Relaxed structures from a DFT study of the Σ5 (210)[001] symmetric tilt grain boundary in fluorite NiSi2

They can include metastable forms and reference structures, such as a clean host or a free molecule. Learned potentials proposed many of the starting structures, and made any amorphous part.

One form of the boundary (64 Ni and 128 Si atoms), relaxed in r2SCAN:
192
Lattice="13.4652 6.0218 0 -2.693 6.0218 0 0 0 26.0524" pbc="T T T"
Si 2.687 4.819 0.436
Si 5.418 4.828 0.374
Si 8.087 4.816 0.379
Si 8.071 10.829 0.351
Si 10.773 10.852 0.373
Si 0.007 4.841 0.467
Ni 4.072 6.645 0.889
Ni 9.44 6.634 0.924
Ni 1.34 0.627 0.977
Si 0 2.422 1.597
Si 2.701 2.432 1.587
Si 2.723 8.441 1.556
Si 5.394 8.43 1.564
Si 8.041 8.401 1.551
Si 10.81 8.408 1.576
Ni 9.404 10.166 2.13
Ni 6.747 4.207 2.203
Ni 1.34 4.192 2.275
Si 2.692 6.029 2.699
Si 8.08 6.023 2.726
Si 10.795 5.991 2.711
Si 10.763 11.98 2.722
Si 5.349 6.007 2.755
Si -0.012 6.073 2.868
Ni 1.425 7.857 3.273
Ni 6.701 7.805 3.426
Ni 12.158 7.757 3.426
Si 0.026 3.557 4.05
Si 5.379 3.613 4.041
Si 8.022 3.59 4.041
Si 10.696 9.542 3.955
Si 8.101 9.618 3.981
Si 2.63 3.406 4.175
Ni -1.451 5.238 4.503
Ni 3.951 5.403 4.485
Ni 9.447 5.4 4.501
Ni 2.658 1.222 5.105
Si 0.308 1.297 5.061
Si 8.195 7.329 5.095
Si 10.65 7.362 5.124
Si 2.435 7.217 5.203
Si 5.229 7.295 5.177
Ni 6.654 3.061 5.976
Si 0.107 5.077 6.215
Si 2.584 4.924 6.287
Si 7.976 4.96 6.267
Si 5.416 5.098 6.34
Si 8.174 10.872 6.292
Si 10.581 10.913 6.295
Ni 1.298 2.959 6.607
Ni 9.289 8.793 6.818
Si -0.031 1.157 7.43
Si 2.627 1.213 7.382
Si 7.783 7.118 7.448
Ni 5.36 7.25 7.448
Si 10.723 7.136 7.492
Si 3.013 7.333 7.509
Ni -1.402 5.347 8.071
Ni 3.957 5.268 8.101
Ni 9.372 5.329 8.074
Si 5.336 9.392 8.425
Si -0.019 3.547 8.497
Si 2.626 3.508 8.537
Si 5.4 3.554 8.517
Si 8.049 9.543 8.618
Si 10.702 9.534 8.552
Ni 1.35 7.748 9.13
Ni 12.097 7.75 9.199
Ni 6.772 7.783 9.353
Si 2.653 5.945 9.834
Si -0.01 5.961 9.797
Si 5.358 6.018 9.757
Si 10.732 5.942 9.859
Si 8.084 5.969 9.874
Si 10.759 11.981 9.857
Ni 6.734 4.146 10.301
Ni 1.3 4.114 10.353
Ni 9.42 10.174 10.407
Si -0.029 2.35 11.001
Si 2.701 2.362 10.96
Si 2.679 8.401 10.961
Si 5.363 8.4 11.022
Si 10.76 8.38 11.017
Si 8.092 8.38 11.051
Ni -1.335 6.591 11.618
Ni 3.997 6.601 11.616
Ni 9.442 6.586 11.693
Si 5.386 4.801 12.108
Si -0.009 4.765 12.17
Si 2.664 4.779 12.159
Si 8.062 4.759 12.158
Si 8.082 10.788 12.233
Si 10.763 10.806 12.202
Ni 4.049 3.011 12.765
Ni 6.722 9 12.815
Ni 12.098 9.001 12.813
Si -0.001 1.191 13.399
Si 2.701 1.215 13.378
Si 2.685 7.227 13.406
Si 5.355 7.216 13.4
Si 8.085 7.224 13.462
Si 10.765 7.203 13.494
Ni 1.332 5.409 13.95
Ni 6.7 5.399 13.915
Ni 9.432 11.417 14.003
Si -0.038 3.635 14.603
Si 2.731 3.642 14.578
Si 5.378 3.614 14.59
Si 8.05 3.603 14.582
Si 8.071 9.611 14.613
Si 10.773 9.622 14.623
Ni 1.368 1.877 15.156
Ni 4.025 7.837 15.229
Ni 9.432 7.852 15.301
Si 0.009 0.063 15.748
Si 8.08 6.015 15.725
Si -0.023 6.052 15.737
Si 2.693 6.021 15.752
Si 5.423 6.037 15.781
Si 10.785 5.97 15.894
Ni 9.348 4.186 16.299
Ni 4.071 4.239 16.452
Ni -1.386 4.287 16.452
Si 2.671 2.426 17.007
Si 0.076 2.501 16.981
Si 5.393 8.43 17.068
Si 2.751 8.454 17.067
Si 10.746 8.486 17.076
Si 8.142 8.638 17.201
Ni 1.325 6.644 17.527
Ni 6.821 6.641 17.511
Ni 12.223 6.806 17.53
Si 0.122 4.682 18.15
Si 2.577 4.714 18.122
Si 10.464 10.747 18.088
Ni 8.114 10.822 18.131
Si 5.543 4.749 18.204
Si 8.338 4.826 18.23
Ni 4.118 8.982 19.002
Si 10.665 6.967 19.241
Si 0.191 1.13 19.321
Si 2.598 1.172 19.318
Si 2.796 7.084 19.293
Si 8.188 7.119 19.313
Si 5.356 6.945 19.367
Ni 9.474 9.084 19.633
Ni 1.483 3.251 19.844
Si 8.146 10.831 20.409
Si 7.76 4.711 20.535
Ni 5.412 4.794 20.474
Si 0.049 4.907 20.518
Si 2.99 4.925 20.474
Si 10.804 10.887 20.456
Ni 1.4 6.714 21.1
Ni 12.174 6.697 21.097
Ni 6.815 6.775 21.128
Si 5.436 2.652 21.452
Si 5.372 8.49 21.543
Si 10.791 8.496 21.523
Si 0.07 2.51 21.578
Si 2.724 2.5 21.644
Si 8.146 8.536 21.563
Ni -1.325 4.294 22.225
Ni 9.423 4.296 22.156
Ni 4 4.261 22.379
Si 5.414 6.025 22.783
Si 10.782 6.082 22.823
Si 0.013 0.063 22.883
Si 0.041 6.101 22.886
Si 2.688 6.074 22.901
Si 8.119 6.099 22.86
Ni 4.038 7.898 23.327
Ni 1.353 1.87 23.433
Ni 9.473 7.929 23.379
Si 5.41 3.644 24.049
Si 8.093 3.643 23.987
Si 0.012 3.664 24.044
Si 8.071 9.682 23.986
Si 10.801 9.694 24.027
Si 2.68 3.663 24.077
Ni 6.775 5.442 24.642
Ni 12.107 5.453 24.644
Ni 1.33 5.458 24.719
Si 5.387 7.242 25.134
Si 0.01 1.238 25.229
Si 2.711 7.284 25.184
Si 8.109 7.264 25.185
Si 10.782 7.279 25.196
Si 2.69 1.256 25.259
Ni -1.326 3.043 25.839
Ni 4.05 3.043 25.841
Ni 6.723 9.033 25.791

One form of the boundary (42 Ni and 84 Si atoms), relaxed in r2SCAN:
126
Lattice="8.0791 6.0218 0 -2.693 6.0218 0 0 0 25.7388" pbc="T T T"
Si 6.731 5.322 0.53
Si -1.323 5.36 0.494
Si 1.354 5.379 0.505
Si 4.072 5.347 0.564
Ni 0.007 1.097 1.096
Ni 2.709 7.142 1.145
Si 1.337 2.965 1.621
Si 6.762 8.947 1.607
Si 1.345 8.993 1.706
Si 4.08 8.958 1.703
Ni 5.425 4.713 2.331
Ni 0.01 4.753 2.306
Si 4.028 6.447 3.002
Si 6.822 6.401 3.01
Si -1.431 6.511 2.981
Si 1.398 6.543 2.957
Ni 2.601 2.265 3.323
Ni 5.491 8.271 3.333
Si -1.536 4.227 3.913
Si 1.506 4.252 4.026
Si 2.621 9.981 4.442
Ni 2.69 6.078 5.026
Si 4.011 7.998 5.037
Si 6.895 7.929 5.098
Si 1.372 7.986 5.056
Si 1.282 2.092 5.214
Ni -2.542 5.963 5.344
Si -1.076 4.204 6.222
Si 3.763 4.304 6.233
Si 4.191 10.314 6.197
Ni 1.384 4.235 6.296
Ni 2.811 2.261 6.925
Ni 5.443 8.416 6.85
Si 1.402 6.401 7.228
Si 4.021 6.598 7.24
Si 6.788 6.571 7.295
Si -1.332 6.569 7.357
Ni 5.381 4.813 7.95
Ni -0.071 4.8 8.158
Si 1.368 3.027 8.536
Si 1.379 9.013 8.627
Si 4.048 9.034 8.582
Si 6.708 9.024 8.671
Ni -0.019 1.179 9.134
Ni 2.733 7.175 9.078
Si -1.382 5.441 9.839
Si 1.355 5.44 9.81
Si 4.058 5.413 9.767
Si 6.699 5.434 9.771
Ni 2.707 3.638 10.42
Ni 5.325 9.661 10.437
Si 1.34 1.836 10.93
Si 1.363 7.826 10.921
Si 4.013 7.818 10.935
Si 6.709 7.842 10.944
Ni 0.003 6.08 11.605
Ni 5.368 6.051 11.575
Si -1.36 4.288 12.182
Si 1.347 4.269 12.211
Si 4.022 4.251 12.226
Si 4.01 10.286 12.204
Ni -0.025 2.453 12.691
Ni 2.68 8.441 12.708
Si -1.344 6.722 13.399
Si 1.314 6.696 13.433
Si 4.032 6.665 13.375
Si 6.709 6.684 13.363
Ni 2.677 4.902 14.014
Ni 5.379 10.947 13.966
Si -1.375 3.097 14.476
Si 4.049 9.079 14.49
Si 1.306 3.086 14.572
Si 4.041 3.051 14.575
Ni -0.039 7.331 15.201
Ni 5.376 7.29 15.176
Si 3.988 5.501 15.827
Si 6.817 5.533 15.85
Si -1.436 5.643 15.879
Si 1.358 5.596 15.871
Ni -0.105 3.772 16.202
Ni 2.785 9.779 16.192
Si 6.922 7.817 16.782
Si 3.88 7.792 16.896
Si 2.765 2.062 17.311
Si 1.375 4.046 17.906
Si 4.014 4.057 17.925
Ni 2.696 5.966 17.895
Si -1.509 4.115 17.968
Si 4.104 9.952 18.084
Ni 7.928 6.08 18.214
Si 1.195 1.73 19.067
Si 1.623 7.739 19.103
Si 6.462 7.84 19.092
Ni 4.003 7.809 19.165
Ni -0.056 3.628 19.72
Ni 2.575 9.783 19.795
Si 1.365 5.446 20.109
Si 3.984 5.643 20.097
Si -1.402 5.472 20.164
Si 6.718 5.475 20.226
Ni 0.005 7.231 20.82
Ni 5.457 7.243 21.027
Si 4.018 9.017 21.405
Si -1.322 3.02 21.541
Si 1.338 3.01 21.452
Si 4.007 3.03 21.496
Ni 2.653 4.869 21.947
Ni 5.405 10.865 22.003
Si -1.313 6.61 22.64
Si 1.328 6.63 22.637
Si 4.031 6.604 22.679
Si 6.768 6.602 22.709
Ni 0.061 2.383 23.306
Ni 2.679 8.405 23.29
Si -1.323 4.202 23.813
Si 1.374 4.225 23.805
Si 4.023 4.218 23.79
Si 4.046 10.208 23.799
Ni 0.018 5.993 24.444
Ni 5.383 5.964 24.474
Si 1.376 1.757 25.073
Si 1.364 7.792 25.095
Si 4.039 7.774 25.081
Si 6.746 7.755 25.052
Ni 2.706 3.603 25.577
Ni 5.411 9.591 25.561

One form of the boundary (42 Ni and 84 Si atoms), relaxed in r2SCAN:
126
Lattice="8.0791 -6.0218 0 2.693 6.0218 0 0 0 25.7604" pbc="T T T"
Si 8.072 -4.765 0.055
Si 8.084 1.245 0.063
Si 2.664 1.267 0.072
Si 5.365 1.261 0.091
Ni 4.047 -2.978 0.675
Ni 9.408 -2.957 0.695
Si 2.679 -1.208 1.306
Si 2.689 4.836 1.322
Si 5.383 -1.207 1.362
Si 8.063 -1.179 1.38
Ni 3.991 0.614 1.838
Ni 9.426 0.646 1.857
Si 5.361 2.407 2.435
Si 5.389 -3.584 2.481
Si 8.085 -3.59 2.506
Si 2.663 2.417 2.492
Ni 4.051 4.172 3.121
Ni 6.74 -1.831 3.21
Si 5.378 0 3.622
Si 2.708 6.004 3.632
Si 2.694 -0.015 3.673
Si 8.097 0.049 3.762
Ni 6.652 1.843 4.153
Ni 1.341 1.768 4.303
Si 8.065 -2.471 4.998
Si 2.785 3.518 4.954
Si 5.393 3.606 4.953
Si 5.416 -2.591 5.063
Ni 9.549 -0.755 5.373
Ni 4.084 -0.59 5.4
Ni 8.097 1.194 5.99
Si 7.793 -4.72 6.055
Si 5.661 1.186 6.071
Si 2.841 1.295 6.079
Ni 4.195 2.983 6.991
Si 8.013 -0.95 7.081
Ni 6.709 -2.944 7.228
Si 2.688 -1.031 7.215
Si 5.46 -1.027 7.169
Si 2.77 4.907 7.227
Si 1.259 0.936 7.844
Si 8.243 1.229 8.248
Si 5.18 1.223 8.387
Ni 9.355 -0.743 8.936
Ni 4.11 -0.747 8.977
Si 8.035 -2.593 9.25
Si 5.485 -2.534 9.341
Si 2.722 3.459 9.281
Si 5.343 3.525 9.332
Ni 1.365 1.717 9.955
Ni 6.749 1.731 9.967
Si 8.084 -0.08 10.633
Si 2.711 -0.034 10.616
Si 2.682 5.966 10.57
Si 5.42 -0.062 10.69
Ni 4.033 4.13 11.141
Ni 6.753 -1.91 11.184
Si 8.118 -3.693 11.737
Si 5.384 -3.675 11.775
Si 2.693 2.33 11.76
Si 5.395 2.36 11.775
Ni 9.437 0.574 12.43
Ni 4.062 0.576 12.481
Si 2.689 -1.245 12.943
Si 2.7 4.765 12.935
Si 5.408 -1.261 12.971
Si 8.109 -1.267 12.952
Ni 1.364 2.957 13.575
Ni 6.725 2.978 13.555
Si 8.084 -4.836 14.202
Si 5.389 1.207 14.242
Si 8.093 1.208 14.186
Si 2.709 1.179 14.26
Ni 1.347 -0.646 14.737
Ni 6.782 -0.614 14.718
Si 5.411 -2.407 15.315
Si 8.109 -2.417 15.372
Si 2.687 3.59 15.386
Si 5.384 3.584 15.361
Ni 6.721 -4.172 16.001
Ni 4.033 1.831 16.091
Si 8.064 -6.004 16.512
Si 5.394 0 16.502
Si 2.676 -0.049 16.642
Si 8.079 0.015 16.554
Ni 4.12 -1.843 17.034
Ni 9.431 -1.768 17.183
Si 5.379 -3.606 17.833
Si 7.987 -3.518 17.834
Si 2.707 2.471 17.878
Si 5.356 2.591 17.943
Ni 6.688 0.59 18.28
Ni 1.223 0.755 18.253
Ni 2.675 -1.194 18.87
Si 2.979 4.72 18.935
Si 7.931 -1.295 18.959
Si 5.111 -1.186 18.951
Ni 6.577 -2.983 19.871
Si 2.759 0.95 19.961
Si 5.312 1.027 20.049
Si 8.002 -4.907 20.107
Si 8.085 1.031 20.096
Ni 4.064 2.944 20.108
Si 9.514 -0.936 20.724
Si 2.529 -1.229 21.128
Si 5.592 -1.223 21.267
Ni 1.417 0.743 21.816
Ni 6.662 0.747 21.857
Si 2.737 2.593 22.13
Si 5.429 -3.525 22.212
Si 8.05 -3.459 22.161
Si 5.287 2.534 22.221
Ni 4.024 -1.731 22.847
Ni 9.407 -1.717 22.835
Si 8.09 -5.966 23.45
Si 8.061 0.034 23.497
Si 2.688 0.08 23.513
Si 5.352 0.062 23.57
Ni 6.74 -4.13 24.022
Ni 4.019 1.91 24.065
Si 8.079 -2.33 24.64
Si 2.654 3.693 24.617
Si 5.378 -2.36 24.655
Si 5.389 3.675 24.655
Ni 1.335 -0.574 25.31
Ni 6.71 -0.576 25.361

One form of the boundary (20 Ni and 40 Si atoms), relaxed in r2SCAN:
60
Lattice="5.3861 0 0 -2.693 6.0218 0 0 0 24.5025" pbc="T T T"
Ni 2.897 5.057 0.221
Si 4.261 0.85 0.821
Si 1.536 0.854 0.814
Ni 0.204 2.664 1.426
Si -1.161 4.451 2.056
Si 1.569 4.454 2.053
Ni 2.9 0.234 2.554
Si 1.55 2.03 3.207
Si 4.219 2.029 3.218
Ni 2.903 3.831 3.855
Si -1.107 5.657 4.449
Si 1.441 5.615 4.53
Ni 0.184 1.397 4.889
Si 1.495 3.06 5.69
Si 3.877 2.736 5.797
Ni 2.379 0.874 6.497
Si 1.243 5.154 7.038
Si -1.612 5.111 7.11
Ni -0.176 3.35 7.626
Si 3.827 1.512 8.229
Si 1.113 1.496 8.283
Ni 2.457 5.73 8.969
Si -1.534 3.944 9.456
Si 1.121 3.929 9.463
Ni 2.499 2.146 10.068
Si 1.149 0.344 10.685
Si 3.814 0.338 10.697
Ni -0.215 4.54 11.285
Si 3.825 2.75 11.88
Si 1.15 2.751 11.877
Ni -0.204 0.965 12.473
Si -1.568 5.172 13.072
Si 1.157 5.168 13.065
Ni 2.489 3.358 13.678
Si 1.124 1.568 14.305
Si 3.854 1.571 14.307
Ni -0.207 5.788 14.806
Si -1.526 3.993 15.469
Si 1.143 3.992 15.458
Ni -0.21 2.191 16.106
Si 3.8 0.364 16.7
Si 1.252 0.406 16.781
Ni 2.509 4.625 17.14
Si 1.198 2.962 17.942
Si -1.184 3.285 18.048
Ni 0.314 5.147 18.749
Si 1.45 0.868 19.29
Si 4.305 0.911 19.361
Ni 2.869 2.672 19.877
Si -1.134 4.51 20.48
Si 1.58 4.525 20.534
Ni 0.236 0.292 21.221
Si 1.572 2.092 21.714
Si 4.227 2.078 21.707
Ni 0.194 3.876 22.32
Si -1.121 5.684 22.948
Si 1.544 5.677 22.936
Ni 2.908 1.482 23.536
Si -1.132 3.272 24.131
Si 1.543 3.271 24.128

One form of the boundary (20 Ni and 40 Si atoms), relaxed in r2SCAN:
60
Lattice="5.3861 0 0 -2.693 6.0218 0 0 0 24.8133" pbc="T T T"
Si 1.539 2.093 -0.001
Ni 0.194 3.897 0.595
Si -1.144 5.689 1.193
Si 1.562 5.69 1.212
Ni 2.899 1.456 1.778
Si -1.148 3.247 2.399
Si 1.571 3.28 2.367
Ni 2.912 5.078 2.976
Si 1.6 0.839 3.616
Si 4.245 0.86 3.661
Ni 0.236 2.647 4.109
Si -1.037 4.495 4.694
Si 1.56 4.48 4.795
Ni 2.902 0.193 5.485
Si 1.595 2.069 5.812
Si 3.301 3.522 6.491
Ni -0.297 1.931 7.006
Si 1.234 0.189 7.501
Si 3.833 0.138 7.597
Ni 2.563 4.504 8.342
Si 1.118 2.692 8.692
Si 3.871 2.632 8.811
Ni 2.468 0.886 9.415
Si 1.155 5.108 10.004
Si -1.529 5.11 10.062
Ni -0.175 3.293 10.617
Si 1.147 1.499 11.186
Si 3.835 1.502 11.19
Ni 2.48 5.742 11.832
Si -1.55 3.934 12.389
Si 1.154 3.929 12.406
Ni 2.499 2.125 13.002
Si 1.131 0.332 13.619
Si 3.837 0.333 13.599
Ni -0.206 4.566 14.184
Si 1.122 2.742 14.774
Si 3.841 2.775 14.806
Ni -0.219 0.944 15.382
Si 1.093 5.183 16.022
Si -1.552 5.162 16.068
Ni 2.457 3.375 16.516
Si 3.73 1.527 17.101
Si 1.133 1.542 17.201
Ni -0.209 5.829 17.892
Si 1.099 3.953 18.219
Si -0.608 2.5 18.897
Ni 2.991 4.09 19.413
Si 1.459 5.833 19.907
Si -1.14 5.883 20.004
Ni 0.13 1.518 20.748
Si 1.575 3.329 21.099
Si -1.178 3.389 21.217
Ni 0.225 5.136 21.821
Si 1.538 0.914 22.41
Si 4.222 0.912 22.469
Ni 2.868 2.729 23.024
Si -1.142 4.519 23.597
Si 1.546 4.523 23.593
Ni 0.213 0.28 24.239
Si 4.243 2.088 24.796

One form of the boundary (20 Ni and 40 Si atoms), relaxed in r2SCAN:
60
Lattice="5.3861 0 0 -2.693 6.0218 0 0 0 24.5009" pbc="T T T"
Ni 1.144 2.049 0.201
Si -0.189 3.868 0.793
Si 2.473 3.863 0.801
Ni 1.144 5.677 1.406
Si -0.185 1.443 2.035
Si 2.472 1.446 2.033
Ni 3.834 3.248 2.535
Si -0.202 5.044 3.186
Si 2.515 5.043 3.197
Ni 1.137 0.824 3.834
Si -0.237 2.651 4.429
Si 2.599 2.61 4.51
Ni 1.164 4.413 4.869
Si 2.545 0.052 5.669
Si -2.528 5.752 5.775
Ni -1.034 3.886 6.476
Si 2.797 2.144 7.017
Si 0.263 2.1 7.089
Ni 4.214 0.338 7.603
Si 2.904 4.522 8.208
Si 0.233 4.506 8.261
Ni 1.581 2.717 8.947
Si 0.186 0.931 9.434
Si 2.917 0.917 9.441
Ni -1.153 5.155 10.047
Si 2.917 3.346 10.675
Si 0.196 3.353 10.663
Ni 4.253 1.527 11.263
Si -2.48 5.758 11.859
Si 0.195 5.759 11.856
Ni 1.549 3.973 12.451
Si 2.882 2.154 13.044
Si 0.22 2.158 13.051
Ni 1.549 0.344 13.657
Si 0.221 4.576 14.283
Si 2.878 4.578 14.285
Ni -1.141 2.774 14.785
Si 0.178 0.979 15.447
Si 2.895 0.977 15.437
Ni 1.556 5.198 16.084
Si 2.93 3.37 16.679
Si 0.094 3.412 16.76
Ni 1.529 1.609 17.119
Si 0.148 5.97 17.919
Si 5.221 0.27 18.025
Ni 3.727 2.136 18.726
Si -0.104 3.878 19.268
Si 2.43 3.922 19.34
Ni -1.521 5.684 19.853
Si -0.211 1.5 20.458
Si 2.46 1.516 20.512
Ni 1.112 3.305 21.197
Si -0.224 5.105 21.692
Si 2.507 5.091 21.685
Ni 3.847 0.867 22.298
Si -0.224 2.675 22.926
Si 2.497 2.669 22.914
Ni -1.56 4.495 23.514
Si 2.498 0.262 24.106
Si 5.173 0.264 24.11

One form of the boundary (64 Ni and 128 Si atoms), relaxed in r2SCAN:
192
Lattice="13.4652 6.0218 0 -2.693 6.0218 0 0 0 26.0361" pbc="T T T"
Si 2.706 4.836 0.385
Si 5.41 4.817 0.396
Si 8.073 4.821 0.397
Si 10.766 4.836 0.37
Si -0.023 4.854 0.368
Si 10.768 10.878 0.356
Ni 1.327 0.649 0.945
Ni 4.067 6.646 0.901
Ni 9.421 6.661 0.927
Si -0.016 2.438 1.552
Si 2.697 8.399 1.617
Si 5.391 8.437 1.569
Si 10.801 8.449 1.57
Si 8.067 8.46 1.561
Si 2.718 2.447 1.712
Ni 1.305 4.209 2.072
Ni 6.727 4.184 2.231
Ni 9.451 10.238 2.16
Si -2.659 6.031 2.732
Si 0.026 6.012 2.704
Si 8.062 6.037 2.726
Si 5.41 6.054 2.717
Si 10.806 6.053 2.709
Si 2.717 5.891 2.767
Ni 1.426 7.709 3.386
Ni 6.74 7.872 3.421
Ni 12.16 7.852 3.419
Si 0.212 3.612 4.028
Si 8.138 9.665 3.988
Si 10.78 9.661 3.982
Si 5.276 3.589 4.079
Si 8.017 3.624 4.056
Ni 2.553 3.557 4.153
Ni -1.28 5.409 4.514
Ni 9.462 5.446 4.481
Ni 4.155 5.513 4.488
Si 0.108 1.269 5.095
Si 2.599 1.438 5.06
Si 2.768 7.276 5.123
Si 8.215 7.373 5.092
Si 10.661 7.409 5.116
Si 5.337 7.362 5.222
Ni 6.705 3.103 6.097
Si 2.599 4.835 6.136
Si 10.6 10.93 6.235
Si 0.183 4.957 6.271
Si 8.018 4.985 6.25
Si 8.179 10.878 6.273
Si 5.484 5.136 6.356
Ni 1.275 2.816 6.617
Ni 9.281 8.791 6.826
Si 7.75 7.119 7.438
Si -0.011 7.15 7.427
Si -0.031 1.111 7.463
Si 10.732 7.136 7.485
Ni 5.364 7.249 7.487
Si 2.964 7.285 7.469
Ni -1.392 5.321 8.042
Ni 3.938 5.257 8.047
Ni 9.377 5.334 8.059
Si 5.345 9.409 8.425
Si -0.008 3.513 8.494
Si 2.638 3.49 8.48
Si 5.409 3.547 8.463
Si 10.707 9.516 8.545
Si 8.047 9.55 8.615
Ni 1.372 7.734 9.124
Ni 12.111 7.734 9.201
Ni 6.778 7.797 9.374
Si 5.344 6.018 9.726
Si 0.009 5.938 9.799
Si 2.682 5.929 9.82
Si 10.735 5.926 9.837
Si 8.074 5.958 9.85
Si 10.777 11.962 9.847
Ni 1.33 4.1 10.319
Ni 6.713 4.145 10.284
Ni 9.429 10.168 10.399
Si 2.72 2.352 10.944
Si 0.009 2.335 10.979
Si 2.683 8.392 10.957
Si 5.36 8.411 11.035
Si 10.761 8.368 10.997
Si 8.092 8.384 11.07
Ni -1.311 6.573 11.606
Ni 4.01 6.597 11.62
Ni 9.441 6.562 11.639
Si 0.026 4.75 12.148
Si 2.677 4.766 12.143
Si 5.386 4.789 12.108
Si 8.052 4.761 12.155
Si 8.078 10.771 12.233
Si 10.782 10.784 12.186
Ni -1.325 2.971 12.766
Ni 4.04 2.989 12.769
Ni 6.715 9.021 12.845
Si 0.004 1.166 13.374
Si 0.006 7.208 13.388
Si 2.699 7.223 13.415
Si 5.362 7.227 13.414
Si 8.066 7.208 13.404
Si 10.795 7.189 13.386
Ni 1.351 5.383 13.945
Ni 6.705 5.398 13.919
Ni 9.446 11.395 13.963
Si -0.029 3.595 14.588
Si 2.705 3.584 14.579
Si 5.381 3.607 14.587
Si 8.076 3.644 14.635
Si 10.789 9.605 14.57
Si 8.054 9.597 14.73
Ni 9.467 7.835 15.09
Ni 1.321 1.806 15.178
Ni 4.045 7.859 15.249
Si -0.033 5.991 15.727
Si 2.711 6.007 15.744
Si 5.362 5.99 15.735
Si 10.746 6.032 15.722
Si 13.431 6.013 15.75
Si 8.056 6.152 15.785
Ni -1.388 4.192 16.437
Ni 4.033 4.172 16.439
Ni 9.346 4.334 16.404
Si -0.008 2.383 17
Si 2.634 2.378 17.006
Si 10.56 8.432 17.046
Si 2.755 8.42 17.074
Si 5.497 8.454 17.097
Ni 8.22 8.486 17.171
Ni 6.617 6.531 17.506
Ni 1.31 6.597 17.499
Ni 12.052 6.635 17.533
Si 0.111 4.635 18.134
Si 2.557 4.671 18.11
Si 8.004 4.768 18.141
Si 8.173 10.606 18.078
Si 10.665 10.775 18.113
Si 5.435 4.681 18.24
Ni 4.067 8.941 19.115
Si 8.174 7.209 19.154
Si 0.172 1.114 19.253
Si 2.593 1.166 19.291
Si 2.755 7.059 19.268
Si 10.589 7.087 19.289
Si 5.288 6.908 19.374
Ni 9.497 9.227 19.635
Ni 1.491 3.253 19.844
Si 10.783 4.893 20.445
Ni 5.408 4.795 20.505
Si 7.808 4.759 20.487
Si 0.04 4.908 20.503
Si 3.022 4.924 20.456
Si 10.803 10.933 20.481
Ni 1.395 6.71 21.077
Ni 12.164 6.723 21.06
Ni 6.834 6.787 21.065
Si 5.427 2.634 21.443
Si 5.363 8.496 21.481
Si 10.78 8.531 21.512
Si 8.134 8.553 21.498
Si 0.065 2.528 21.563
Si 2.725 2.493 21.633
Ni 9.4 4.309 22.142
Ni -1.339 4.31 22.219
Ni 3.994 4.247 22.392
Si 5.428 6.026 22.744
Si 8.09 6.115 22.838
Si 10.763 6.106 22.817
Si -0.005 0.082 22.866
Si 0.037 6.118 22.856
Si 2.698 6.085 22.868
Ni 4.059 7.899 23.302
Ni 9.443 7.944 23.337
Ni 1.344 1.876 23.417
Si 0.011 3.675 24.015
Si 8.089 3.652 23.975
Si 8.052 9.692 23.962
Si 10.763 9.708 23.997
Si 5.413 3.633 24.053
Si 2.68 3.659 24.088
Ni 6.762 5.447 24.638
Ni 12.083 5.471 24.624
Ni 1.331 5.482 24.657
Si 5.387 7.255 25.127
Si -0.009 1.26 25.204
Si 2.72 7.282 25.173
Si 8.095 7.277 25.161
Si 10.747 7.293 25.166
Si 2.694 1.273 25.251
Ni 6.732 9.054 25.787
Ni 12.097 9.073 25.784
Ni 4.058 3.023 25.864
